Relaxed point defects in La2TiO5 (Pnma)

Each is one defect in a periodic cell, named by the atoms that it adds and removes. Nearby atoms may have rearranged, and its site needn't be the most stable one. Unless it was free, the lattice is the bulk crystal's, which may come from another functional.

N in place of one O atom (La24NO59Ti12, charge -1), loosely relaxed in r2SCAN:
96
Lattice="-11.0371 0 0 0 0 -11.4346 0 -11.7854 0" pbc="T T T"
O -8.522 -6.874 -11.056
O -8.522 -2.945 -11.059
O -8.516 -10.802 -11.045
La -7.022 -8.833 -10.738
La -7.022 -4.908 -10.74
La -7.02 -0.991 -10.736
O -5.602 -10.804 -10.292
O -5.603 -6.873 -10.29
O -5.598 -2.951 -10.289
O -2.634 -10.805 -10.03
Ti -2.123 -8.816 -9.979
O -2.626 -6.879 -10.027
Ti -2.129 -4.881 -9.983
O -2.625 -2.95 -10.028
Ti -2.126 -0.943 -9.979
O -0.408 -8.831 -9.485
O -0.414 -4.898 -9.491
O -0.41 -0.959 -9.486
La -9.921 -10.796 -8.954
La -9.956 -6.857 -8.962
La -9.958 -2.943 -8.965
O -8.607 -4.897 -8.867
O -8.613 -8.792 -8.831
O -8.611 -1.015 -8.842
O -3.092 -8.846 -8.352
O -3.095 -4.916 -8.351
O -3.093 -0.984 -8.352
La -4.495 -10.807 -8.177
La -4.463 -6.88 -8.192
La -4.458 -2.949 -8.192
O -5.906 -8.827 -7.711
O -5.938 -4.913 -7.69
O -5.908 -1.011 -7.7
N -8.084 -10.808 -7.152
Ti -7.639 -8.952 -7.19
Ti -7.667 -4.913 -7.187
Ti -7.641 -0.906 -7.19
O -8.231 -6.791 -7.137
O -8.232 -2.994 -7.135
O -0.103 -10.804 -6.886
O -0.124 -6.875 -6.892
O -0.123 -2.946 -6.89
La -1.503 -8.847 -6.427
La -1.512 -4.913 -6.419
La -1.505 -0.979 -6.428
O -3.029 -10.806 -6.114
O -3.032 -6.879 -6.115
O -3.031 -2.947 -6.115
O -8.012 -8.796 -5.321
O -7.989 -4.902 -5.302
O -8.007 -1.023 -5.313
La -9.499 -10.804 -5.042
La -9.513 -6.869 -5.049
La -9.514 -2.949 -5.042
O -10.945 -8.84 -4.559
O -10.95 -4.912 -4.562
O -10.947 -0.981 -4.56
Ti -3.39 -10.809 -4.268
O -2.893 -8.842 -4.306
Ti -3.391 -6.885 -4.268
O -2.9 -4.914 -4.306
Ti -3.391 -2.95 -4.269
O -2.896 -0.984 -4.306
O -5.11 -10.807 -3.781
O -5.109 -6.879 -3.777
O -5.109 -2.949 -3.777
La -6.592 -8.838 -3.261
La -6.589 -4.911 -3.262
La -6.589 -0.991 -3.262
O -7.937 -10.806 -3.094
O -7.939 -6.875 -3.087
O -7.936 -2.948 -3.083
O -2.412 -10.807 -2.639
O -2.414 -6.879 -2.638
O -2.414 -2.948 -2.64
La -1.053 -8.844 -2.479
La -1.057 -4.913 -2.484
La -1.055 -0.985 -2.48
O -10.63 -10.809 -1.918
O -10.639 -6.879 -1.925
O -10.637 -2.951 -1.929
Ti -8.902 -10.813 -1.456
Ti -8.911 -6.881 -1.46
Ti -8.91 -2.958 -1.46
O -8.413 -8.842 -1.424
O -8.424 -4.914 -1.424
O -8.417 -0.978 -1.424
O -5.417 -8.837 -1.174
O -5.418 -4.913 -1.177
O -5.419 -0.987 -1.175
La -4.002 -10.805 -0.708
La -4.002 -6.873 -0.705
La -4.004 -2.947 -0.708
O -2.494 -8.842 -0.402
O -2.492 -4.913 -0.405
O -2.492 -0.987 -0.402

N in place of one O atom (La24NO59Ti12, charge +1), loosely relaxed in r2SCAN:
96
Lattice="-11.0371 0 0 0 0 -11.4346 0 -11.7854 0" pbc="T T T"
N -8.521 -10.747 -11.108
O -8.451 -6.882 -11.101
O -8.531 -2.934 -11.07
La -6.958 -4.869 -10.683
La -7.001 -0.947 -10.746
La -6.912 -8.838 -10.649
O -5.547 -10.826 -10.255
O -5.568 -6.833 -10.263
O -5.615 -2.903 -10.266
O -2.59 -10.794 -10.014
Ti -2.138 -8.796 -9.957
O -2.62 -6.864 -10.017
Ti -2.123 -4.868 -9.983
O -2.618 -2.939 -10.031
Ti -2.12 -0.943 -9.979
O -0.4 -4.892 -9.492
O -0.448 -8.8 -9.37
O -0.409 -0.965 -9.447
La -9.981 -10.767 -8.958
La -9.955 -6.867 -8.965
La -9.946 -2.928 -8.972
O -8.612 -8.815 -8.803
O -8.592 -4.9 -8.812
O -8.588 -0.957 -8.81
O -3.089 -4.896 -8.352
O -3.099 -0.983 -8.358
O -3.123 -8.833 -8.346
La -4.439 -10.812 -8.166
La -4.433 -6.855 -8.174
La -4.445 -2.934 -8.174
O -5.945 -8.839 -7.743
O -5.936 -4.91 -7.695
O -5.924 -0.977 -7.625
Ti -7.647 -8.865 -7.179
Ti -7.644 -4.937 -7.162
Ti -7.647 -0.983 -7.158
O -8.14 -10.781 -7.121
O -8.138 -6.863 -7.126
O -8.127 -2.939 -7.104
O -0.029 -6.868 -6.877
O -0.059 -2.959 -6.905
O -0.05 -10.786 -6.849
La -1.468 -8.831 -6.455
La -1.453 -0.994 -6.461
La -1.449 -4.905 -6.446
O -2.945 -10.799 -6.147
O -2.951 -6.862 -6.145
O -2.986 -2.947 -6.14
O -7.981 -8.824 -5.31
O -7.985 -4.947 -5.285
O -8.022 -0.941 -5.293
La -9.564 -10.79 -4.977
La -9.527 -6.892 -5.006
La -9.524 -2.951 -5.022
O -10.966 -8.802 -4.556
O -10.946 -1.019 -4.601
O -10.919 -4.921 -4.548
Ti -3.375 -10.863 -4.323
O -2.987 -8.827 -4.331
Ti -3.37 -6.881 -4.314
O -2.873 -4.902 -4.342
Ti -3.399 -2.991 -4.304
O -2.895 -0.989 -4.344
O -5.127 -10.885 -3.945
O -5.123 -6.803 -3.922
O -5.135 -2.977 -3.842
La -6.336 -8.844 -3.44
La -6.563 -4.917 -3.255
La -6.556 -0.994 -3.281
O -7.925 -2.96 -3.096
O -7.873 -10.615 -2.96
O -7.913 -7.118 -2.824
O -2.473 -10.792 -2.657
O -2.453 -6.873 -2.653
O -2.478 -2.956 -2.649
La -1.09 -8.845 -2.476
La -1.098 -4.907 -2.498
La -1.122 -0.995 -2.538
O -10.648 -10.884 -2.265
O -10.647 -2.925 -1.969
O -10.668 -6.85 -1.911
Ti -8.984 -10.992 -1.548
O -8.451 -4.844 -1.453
Ti -8.929 -2.897 -1.479
O -8.41 -1.03 -1.481
Ti -8.957 -6.601 -1.404
O -5.48 -8.835 -1.213
O -5.447 -4.895 -1.168
O -5.426 -0.975 -1.193
La -4.001 -10.8 -0.684
La -4.002 -6.857 -0.686
La -4.006 -2.928 -0.688
O -2.512 -8.831 -0.39
O -2.512 -4.907 -0.402
O -2.492 -0.97 -0.402
O -9.016 -9.485 -0.32

N in place of one O atom (La24NO59Ti12, charge +3, atomic moments summing to 1.5 μB), loosely relaxed in r2SCAN:
96
Lattice="-11.0371 0 0 0 0 -11.4346 0 -11.7854 0" pbc="T T T"
O -8.416 -10.804 -11.053
O -8.522 -6.909 -11.018
O -8.522 -2.913 -11.018
La -6.932 -8.827 -10.686
La -7.02 -4.91 -10.725
La -6.93 -0.996 -10.686
O -5.513 -10.803 -10.268
O -5.594 -6.86 -10.261
O -5.593 -2.962 -10.26
O -2.449 -10.802 -10.017
Ti -2.115 -8.799 -10.02
O -2.614 -6.866 -10.028
Ti -2.105 -4.915 -9.987
O -2.613 -2.954 -10.028
Ti -2.115 -1.028 -10.021
O -0.338 -8.77 -9.737
O -0.338 -1.053 -9.738
La -10.145 -10.805 -9.6
O -0.375 -4.913 -9.5
La -9.993 -6.881 -8.994
La -9.993 -2.945 -8.995
O -8.625 -4.912 -8.772
O -8.646 -9.051 -8.685
O -8.644 -0.773 -8.687
O -3.023 -8.827 -8.341
O -3.054 -4.911 -8.343
O -3.023 -0.992 -8.341
La -4.372 -10.803 -8.193
La -4.423 -6.862 -8.205
La -4.422 -2.96 -8.205
O -5.925 -8.842 -7.741
O -5.911 -4.911 -7.66
O -5.924 -0.979 -7.74
Ti -7.629 -8.617 -7.209
Ti -7.62 -4.912 -7.173
Ti -7.629 -1.205 -7.209
N -10.06 -10.809 -7.078
O -0.297 -10.803 -7.077
O -8.114 -6.848 -7.14
O -8.114 -2.975 -7.14
O -0.084 -6.883 -6.87
O -0.085 -2.94 -6.871
La -1.499 -4.911 -6.413
La -1.628 -8.705 -6.319
La -1.627 -1.118 -6.319
O -2.923 -10.803 -6.065
O -3.043 -6.842 -6.071
O -3.044 -2.979 -6.072
O -8.036 -9.064 -5.475
O -8.038 -0.761 -5.475
O -8.046 -4.911 -5.344
La -9.564 -6.874 -4.972
La -9.568 -2.949 -4.974
La -9.565 -10.803 -4.607
O -10.968 -8.865 -4.544
O -10.913 -4.913 -4.55
O -10.969 -0.955 -4.543
O -2.92 -8.809 -4.252
O -2.849 -4.91 -4.263
O -2.921 -1.011 -4.252
Ti -3.33 -10.802 -4.214
Ti -3.374 -6.821 -4.196
Ti -3.373 -2.999 -4.196
O -5.03 -10.803 -3.675
O -5.075 -6.83 -3.661
O -5.073 -2.99 -3.659
La -6.474 -8.821 -3.235
La -6.596 -4.909 -3.233
La -6.473 -0.999 -3.232
O -7.797 -10.803 -3.073
O -7.931 -6.911 -3.123
O -7.931 -2.909 -3.124
O -2.33 -10.803 -2.617
O -2.369 -6.857 -2.597
O -2.369 -2.963 -2.597
La -1.064 -8.811 -2.405
La -1 -4.91 -2.409
La -1.063 -1.009 -2.406
O -10.469 -10.802 -2.05
O -10.569 -6.905 -1.977
O -10.569 -2.915 -1.977
Ti -8.762 -10.801 -1.467
Ti -8.862 -6.9 -1.454
Ti -8.862 -2.918 -1.455
O -8.343 -8.855 -1.408
O -8.396 -4.911 -1.419
O -8.343 -0.966 -1.407
O -5.42 -8.834 -1.149
O -5.449 -4.911 -1.141
O -5.42 -0.986 -1.148
La -4.001 -10.804 -0.72
La -4.029 -6.846 -0.713
La -4.03 -2.976 -0.712
O -2.542 -8.83 -0.406
O -2.483 -4.91 -0.396
O -2.542 -0.991 -0.407

N in place of one O atom (La24NO59Ti12, atomic moments summing to 0.7 μB), loosely relaxed in r2SCAN:
96
Lattice="-11.0371 0 0 0 0 -11.4346 0 -11.7854 0" pbc="T T T"
O -8.552 -10.803 -11.044
O -8.538 -6.884 -11.043
O -8.537 -2.938 -11.044
La -7.017 -8.842 -10.742
La -7.019 -4.912 -10.747
La -7.018 -0.981 -10.741
O -5.613 -10.804 -10.269
O -5.61 -6.871 -10.291
O -5.61 -2.953 -10.29
O -2.617 -10.804 -10.034
Ti -2.134 -8.815 -9.99
O -2.616 -6.876 -10.035
Ti -2.113 -4.883 -9.995
O -2.616 -2.949 -10.035
Ti -2.136 -0.952 -9.989
O -0.408 -8.826 -9.507
O -0.392 -4.899 -9.509
O -0.41 -0.973 -9.506
La -10.028 -10.798 -8.99
La -9.967 -6.871 -8.967
La -9.966 -2.938 -8.965
O -8.603 -8.872 -8.798
O -8.612 -4.906 -8.831
O -8.603 -0.941 -8.798
O -3.095 -8.851 -8.358
O -3.064 -4.913 -8.356
O -3.096 -0.975 -8.357
La -4.505 -10.805 -8.174
La -4.434 -6.866 -8.213
La -4.434 -2.958 -8.212
O -5.889 -8.765 -7.691
O -5.933 -4.914 -7.68
O -5.89 -1.061 -7.687
Ti -7.612 -8.799 -7.18
Ti -7.654 -4.916 -7.184
Ti -7.613 -1.029 -7.178
N -7.991 -10.802 -7.134
O -8.19 -6.84 -7.136
O -8.191 -2.974 -7.135
O -0.106 -10.803 -6.894
O -0.104 -6.877 -6.891
O -0.104 -2.944 -6.891
La -1.517 -8.834 -6.423
La -1.5 -4.912 -6.417
La -1.517 -0.99 -6.423
O -3.032 -10.805 -6.118
O -3.021 -6.875 -6.118
O -3.021 -2.95 -6.117
O -7.996 -8.859 -5.335
O -8.012 -4.909 -5.323
O -7.996 -0.961 -5.332
La -9.575 -10.804 -5.011
La -9.537 -6.874 -5.03
La -9.536 -2.948 -5.03
O -10.947 -8.844 -4.559
O -10.932 -4.912 -4.558
O -10.947 -0.979 -4.558
Ti -3.39 -10.808 -4.265
O -2.895 -8.841 -4.307
Ti -3.39 -6.878 -4.268
O -2.892 -4.913 -4.308
Ti -3.391 -2.953 -4.267
O -2.896 -0.985 -4.307
O -5.107 -10.805 -3.771
O -5.108 -6.878 -3.772
O -5.109 -2.947 -3.771
La -6.587 -8.845 -3.251
La -6.589 -4.912 -3.258
La -6.587 -0.98 -3.25
O -7.948 -10.804 -3.098
O -7.946 -6.879 -3.098
O -7.946 -2.944 -3.097
O -2.419 -10.806 -2.634
O -2.419 -6.876 -2.637
O -2.42 -2.951 -2.636
La -1.069 -8.839 -2.472
La -1.06 -4.914 -2.475
La -1.07 -0.99 -2.471
O -10.626 -10.808 -1.965
O -10.629 -6.882 -1.944
O -10.629 -2.949 -1.944
Ti -8.908 -10.812 -1.462
Ti -8.908 -6.885 -1.461
Ti -8.909 -2.954 -1.46
O -8.411 -8.842 -1.42
O -8.417 -4.912 -1.42
O -8.412 -0.981 -1.42
O -5.428 -8.843 -1.173
O -5.426 -4.912 -1.182
O -5.428 -0.978 -1.172
La -4.018 -10.801 -0.702
La -4.022 -6.872 -0.708
La -4.021 -2.948 -0.707
O -2.507 -8.84 -0.406
O -2.497 -4.913 -0.409
O -2.509 -0.983 -0.406

N in place of one O atom (La24NO59Ti12, charge +2, atomic moments summing to 0.8 μB), loosely relaxed in r2SCAN:
96
Lattice="-11.0371 0 0 0 0 -11.4346 0 -11.7854 0" pbc="T T T"
O -8.465 -10.803 -11.066
O -8.52 -6.86 -11.057
O -8.52 -2.961 -11.057
La -7.08 -8.761 -10.81
La -7.081 -1.059 -10.81
La -6.995 -4.911 -10.734
O -5.577 -6.886 -10.265
O -5.577 -2.935 -10.264
N -5.616 -10.803 -10.22
O -4.255 -10.804 -10.085
Ti -2.092 -8.608 -9.966
O -2.568 -6.837 -10.031
Ti -2.081 -4.911 -9.993
O -2.567 -2.984 -10.031
Ti -2.091 -1.213 -9.966
O -0.378 -8.844 -9.468
O -0.367 -4.91 -9.516
O -0.377 -0.976 -9.469
La -9.88 -10.803 -8.957
La -9.927 -6.869 -8.943
La -9.927 -2.952 -8.944
O -8.542 -8.83 -8.805
O -8.565 -4.911 -8.806
O -8.542 -0.991 -8.806
O -3.07 -8.983 -8.446
O -3.076 -4.911 -8.381
O -3.07 -0.839 -8.447
La -4.455 -6.874 -8.157
La -4.454 -2.947 -8.157
La -4.642 -10.802 -7.784
O -5.893 -4.911 -7.641
O -5.867 -8.742 -7.433
O -5.867 -1.079 -7.434
Ti -7.625 -4.911 -7.157
O -8 -10.804 -7.119
Ti -7.633 -8.803 -7.13
O -8.141 -6.864 -7.116
O -8.141 -2.957 -7.117
Ti -7.633 -1.019 -7.131
O -0.022 -10.805 -6.892
O -0.089 -6.874 -6.894
O -0.088 -2.945 -6.894
La -1.451 -8.846 -6.441
La -1.498 -4.908 -6.418
La -1.452 -0.977 -6.441
O -2.968 -10.803 -6.105
O -3.003 -6.896 -6.134
O -3.004 -2.924 -6.133
O -8.074 -8.83 -5.31
O -8.011 -4.911 -5.315
O -8.075 -0.992 -5.311
La -9.538 -10.803 -5
La -9.553 -6.853 -5.009
La -9.553 -2.969 -5.009
O -10.953 -8.835 -4.55
O -10.958 -4.911 -4.558
O -10.953 -0.987 -4.55
Ti -3.313 -10.803 -4.252
O -2.858 -8.847 -4.31
Ti -3.358 -6.89 -4.269
O -2.874 -4.911 -4.305
Ti -3.358 -2.93 -4.268
O -2.858 -0.975 -4.309
O -5.071 -6.877 -3.763
O -5.071 -2.944 -3.763
O -5.014 -10.804 -3.662
La -6.588 -8.81 -3.307
La -6.557 -4.911 -3.286
La -6.589 -1.012 -3.307
O -7.882 -10.804 -3.099
O -7.925 -6.859 -3.107
O -7.925 -2.963 -3.107
O -2.337 -10.804 -2.646
O -2.42 -6.902 -2.606
O -2.419 -2.919 -2.605
La -1.008 -8.837 -2.47
La -1.076 -4.911 -2.477
La -1.006 -0.985 -2.468
O -10.576 -10.803 -2.004
O -10.616 -6.852 -1.977
O -10.616 -2.97 -1.977
Ti -8.866 -10.803 -1.485
Ti -8.899 -6.843 -1.486
Ti -8.899 -2.978 -1.486
O -8.425 -8.822 -1.446
O -8.389 -4.911 -1.425
O -8.426 -0.999 -1.446
O -5.448 -8.778 -1.214
O -5.403 -4.911 -1.172
O -5.449 -1.044 -1.214
La -4.137 -10.804 -1.016
La -4.052 -6.863 -0.749
La -4.052 -2.959 -0.749
O -2.501 -4.91 -0.388
O -2.51 -9.027 -0.269
O -2.511 -0.794 -0.269
